Relaxed crystal structures

ZrNCl (R-3m), relaxed in rev-vdW-DF2:
{"group": "R-3m", "cell": {"a": 3.609, "c": 27.716}, "sites": [["Zr", "6c", 0, 0, 0.1193], ["N", "6c", 0, 0, 0.1977], ["Cl", "6c", 0, 0, 0.3876]]}

ZrNF (Pmmn), relaxed in rev-vdW-DF2:
{"group": "Pmmn", "origin": 2, "cell": {"a": 3.412, "b": 4.07, "c": 5.624}, "sites": [["Zr", "2a", 0.25, 0.25, 0.171], ["N", "2b", 0.25, 0.75, 0.0598], ["F", "2b", 0.25, 0.75, 0.5732]]}

ZrO(CN2) (Imm2), relaxed in rev-vdW-DF2:
{"group": "Imm2", "cell": {"a": 3.049, "b": 5.315, "c": 9.773}, "sites": [["Zr", "2a", 0, 0, 0], ["O", "2b", 0.5, 0, 0.1293], ["N", "4d", 0.5, 0.2691, 0.9039], ["C", "2a", 0.5, 0.5, 0.902]]}

ZrNF (R-3m), relaxed in rev-vdW-DF2:
{"group": "R-3m", "cell": {"a": 3.556, "c": 21.947}, "sites": [["Zr", "6c", 0, 0, 0.1071], ["N", "6c", 0, 0, 0.2049], ["F", "6c", 0, 0, 0.3837]]}

AlZrO2N (P3m1), relaxed in rev-vdW-DF2:
{"group": "P3m1", "cell": {"a": 3.196, "c": 6.873}, "sites": [["Zr", "1a", 0, 0, 0], ["O", "1b", "1/3", "2/3", 0.85], ["N", "1c", "2/3", "1/3", 0.1656], ["Al", "1c", "2/3", "1/3", 0.4313], ["O", "1a", 0, 0, 0.4963]]}

LiZrNF2 (P3m1), relaxed in rev-vdW-DF2:
{"group": "P3m1", "cell": {"a": 3.443, "c": 5.847}, "sites": [["Zr", "1a", 0, 0, 0], ["F", "1b", "1/3", "2/3", 0.757], ["N", "1c", "2/3", "1/3", 0.0791], ["Li", "1c", "2/3", "1/3", 0.4308], ["F", "1a", 0, 0, 0.3978]]}

LiZrNF2 (R3m), relaxed in rev-vdW-DF2:
{"group": "R3m", "cell": {"a": 3.301, "c": 21.459}, "sites": [["Zr", "3a", 0, 0, 0], ["F", "3a", 0, 0, 0.2725], ["N", "3a", 0, 0, 0.7017], ["Li", "3a", 0, 0, 0.8129], ["F", "3a", 0, 0, 0.4892]]}

ZrNF (P3m1), relaxed in rev-vdW-DF2:
{"group": "P3m1", "cell": {"a": 3.334, "c": 4.763}, "sites": [["Zr", "1a", 0, 0, 0], ["F", "1b", "1/3", "2/3", 0.7239], ["N", "1c", "2/3", "1/3", 0.1519]]}
